Relaxed point defects in Zn5Te4Se (P3m1)

Each is one defect in a periodic cell, named by the atoms that it adds and removes. Nearby atoms may have rearranged, and its site needn't be the most stable one. Unless it was free, the lattice is the bulk crystal's, which may come from another functional.

Na in place of one Zn atom (NaSe8Te32Zn39, charge -1), loosely relaxed in r2SCAN+rVV10:
80
Lattice="8.4617 0 0 4.2309 7.328 0 0 0 34.8023" pbc="T T T"
Zn 6.437 3.61 -0.002
Zn 8.58 7.321 0
Te 2.166 3.615 2.641
Te 6.391 3.612 2.647
Te 4.272 7.279 2.629
Te 8.509 7.29 2.65
Zn 4.266 2.39 3.583
Zn 8.502 2.381 3.563
Zn 6.377 6.053 3.559
Zn 10.613 6.05 3.566
Se 4.278 2.43 6.039
Se 8.511 2.428 6.024
Se 6.394 6.092 6.022
Se 10.626 6.092 6.027
Zn 0.06 -0.001 6.723
Zn 2.173 3.665 6.727
Zn 6.408 3.665 6.725
Zn 8.521 7.325 6.725
Te 2.109 3.634 9.368
Te 6.343 3.635 9.366
Te 4.225 7.298 9.365
Te 8.456 7.295 9.366
Zn 4.214 2.402 10.307
Zn 8.445 2.403 10.309
Zn 6.327 6.068 10.309
Zn 10.56 6.067 10.31
Se 4.245 2.46 12.746
Se 8.476 2.46 12.748
Se 6.359 6.125 12.748
Se 10.591 6.123 12.749
Zn 0.029 0.034 13.472
Zn 4.26 0.033 13.47
Zn 2.146 3.695 13.473
Zn 6.376 3.698 13.469
Te 4.188 0.002 16.09
Te 8.416 0.006 16.091
Te 6.305 3.668 16.088
Te 10.536 3.664 16.093
Zn 4.183 2.435 17.045
Zn 6.29 6.101 17.042
Zn 10.521 6.099 17.048
Zn 8.406 2.439 17.051
Te 4.229 2.481 19.644
Te 10.542 6.143 19.646
Te 6.312 6.152 19.639
Te 8.437 2.485 19.651
Zn 4.203 0.052 20.603
Zn 8.435 0.051 20.607
Zn 6.343 3.731 20.63
Zn 10.579 3.704 20.589
Te 4.149 0.021 23.193
Te 8.368 -0.001 23.183
Te 10.549 3.641 23.176
Te 6.309 3.727 23.226
Zn 8.406 2.442 24.145
Zn 10.456 6.069 24.129
Zn 4.209 2.444 24.17
Zn 6.259 6.157 24.257
Te 8.539 2.328 26.722
Te 10.496 6.067 26.699
Te 4.318 2.457 26.776
Te 5.993 6.365 26.818
Zn 6.601 3.938 27.392
Zn 8.297 7.208 27.456
Zn 2.124 3.659 27.595
Na 6.64 1.03 28.534
Te 2.164 3.617 30.278
Te 6.444 3.639 30.258
Te 8.543 7.245 30.261
Te 4.389 7.226 30.357
Zn 4.293 2.387 31.136
Zn 8.522 2.33 31.228
Zn 10.713 6.052 31.222
Zn 6.449 6.025 31.305
Te 4.326 2.403 33.825
Te 8.56 2.418 33.892
Te 6.464 6.058 33.931
Te 10.666 6.068 33.881
Zn 2.232 3.633 34.79
Zn 4.332 7.303 34.769

Na in place of one Zn atom (NaSe8Te32Zn39, charge +1), relaxed in r2SCAN+rVV10:
80
Lattice="8.4617 0 0 4.2309 7.328 0 0 0 34.8023" pbc="T T T"
Zn 0.108 0 0.033
Zn 4.365 0.015 0.047
Zn 2.236 3.647 0.024
Zn 6.459 3.63 0.047
Te 2.159 3.613 2.638
Te 4.266 7.279 2.646
Te 6.39 3.611 2.654
Te 8.504 7.293 2.655
Zn 4.252 2.389 3.617
Zn 8.488 2.376 3.606
Zn 6.366 6.046 3.596
Zn 10.593 6.04 3.603
Se 4.279 2.434 6.045
Se 8.513 2.432 6.037
Se 6.396 6.096 6.031
Se 10.625 6.094 6.035
Zn 0.063 0.003 6.737
Zn 4.293 0.002 6.741
Zn 2.177 3.669 6.746
Zn 6.41 3.67 6.742
Te 2.11 3.634 9.37
Te 6.344 3.636 9.368
Te 4.226 7.298 9.362
Te 8.456 7.297 9.368
Zn 4.215 2.403 10.289
Zn 8.445 2.402 10.29
Zn 6.327 6.069 10.29
Zn 10.561 6.068 10.29
Se 4.246 2.455 12.732
Se 8.477 2.455 12.733
Se 6.36 6.121 12.733
Se 10.593 6.118 12.734
Zn 0.027 0.026 13.422
Zn 4.259 0.025 13.415
Zn 2.143 3.688 13.419
Zn 6.375 3.691 13.415
Te 8.415 0 16.073
Te 6.306 3.662 16.064
Te 10.536 3.656 16.07
Te 8.417 7.318 16.064
Zn 4.182 2.423 16.985
Zn 8.404 2.432 17.004
Zn 6.286 6.092 16.996
Zn 10.519 6.089 16.997
Te 4.238 2.47 19.619
Te 8.446 2.486 19.638
Te 10.553 6.136 19.631
Te 6.321 6.156 19.63
Zn 2.137 3.699 20.545
Zn 4.221 0.052 20.567
Zn 8.443 0.054 20.565
Zn 6.345 3.731 20.572
Te 8.359 0.003 23.176
Te 10.54 3.614 23.163
Te 6.279 3.72 23.197
Te 8.369 7.324 23.188
Zn 4.191 2.417 24.15
Zn 8.363 2.447 24.124
Zn 10.452 6.043 24.089
Zn 6.232 6.124 24.23
Te 8.517 2.47 26.706
Te 10.52 6.032 26.677
Te 4.329 2.442 26.765
Te 6.032 6.423 26.797
Zn 6.582 4.014 27.507
Zn 8.35 7.246 27.601
Zn 2.2 3.662 27.708
Na 6.664 1.058 28.548
Te 2.153 3.593 30.317
Te 6.446 3.648 30.256
Te 4.382 7.172 30.296
Te 8.537 7.253 30.288
Zn 4.292 2.387 31.206
Zn 8.486 2.251 31.259
Zn 10.692 6.032 31.277
Zn 6.416 6.019 31.375
Te 4.334 2.421 33.839
Te 8.558 2.42 33.876
Te 10.671 6.081 33.883
Te 6.464 6.076 33.951

Na in place of one Zn atom (NaSe8Te32Zn39, atomic moments summing to 0.7 μB), relaxed in r2SCAN+rVV10:
80
Lattice="8.4617 0 0 4.2309 7.328 0 0 0 34.8023" pbc="T T T"
Zn 4.348 0 0.029
Zn 2.226 3.637 0.004
Zn 6.442 3.617 0.029
Zn 4.326 7.313 0.003
Te 2.162 3.616 2.632
Te 6.388 3.612 2.65
Te 4.269 7.281 2.634
Te 8.507 7.293 2.649
Zn 4.26 2.393 3.593
Zn 8.499 2.384 3.575
Zn 10.608 6.049 3.574
Zn 6.375 6.054 3.57
Se 4.277 2.43 6.035
Se 8.51 2.429 6.022
Se 6.394 6.093 6.018
Se 10.624 6.092 6.022
Zn 0.06 0 6.727
Zn 2.173 3.666 6.731
Zn 6.407 3.666 6.729
Zn 8.521 7.326 6.729
Te 2.112 3.634 9.367
Te 6.344 3.634 9.366
Te 4.227 7.296 9.364
Te 8.459 7.297 9.367
Zn 4.217 2.403 10.302
Zn 8.448 2.401 10.302
Zn 6.331 6.068 10.302
Zn 10.563 6.067 10.304
Se 4.246 2.456 12.748
Se 8.476 2.455 12.748
Se 6.359 6.121 12.747
Se 10.592 6.119 12.749
Zn 4.259 0.027 13.448
Zn 6.376 3.692 13.448
Zn 0.028 0.028 13.452
Zn 2.144 3.69 13.451
Te 8.418 0.002 16.087
Te 6.308 3.666 16.083
Te 10.539 3.661 16.087
Te 8.421 7.326 16.083
Zn 4.187 2.431 17.008
Zn 8.41 2.436 17.02
Zn 6.293 6.1 17.012
Zn 10.524 6.097 17.014
Te 4.234 2.474 19.632
Te 8.439 2.482 19.644
Te 10.548 6.137 19.638
Te 6.316 6.15 19.635
Zn 10.586 3.696 20.546
Zn 4.209 0.047 20.569
Zn 8.436 0.047 20.57
Zn 6.34 3.726 20.587
Te 4.144 0.006 23.187
Te 8.365 0.005 23.178
Te 10.547 3.622 23.161
Te 6.291 3.72 23.209
Zn 4.201 2.429 24.142
Zn 8.388 2.453 24.116
Zn 10.463 6.055 24.074
Zn 6.249 6.137 24.219
Te 8.522 2.436 26.703
Te 10.472 6.015 26.673
Te 4.322 2.444 26.761
Te 6.025 6.389 26.792
Zn 6.577 3.978 27.493
Zn 8.32 7.256 27.593
Zn 2.186 3.642 27.702
Na 6.656 1.048 28.55
Te 2.158 3.608 30.318
Te 6.447 3.651 30.258
Te 4.391 7.2 30.311
Te 8.547 7.258 30.29
Zn 4.299 2.399 31.19
Zn 8.501 2.286 31.256
Zn 10.718 6.05 31.264
Zn 6.429 6.029 31.354
Te 4.327 2.411 33.836
Te 8.552 2.416 33.885
Te 6.456 6.066 33.944
Te 10.662 6.075 33.886
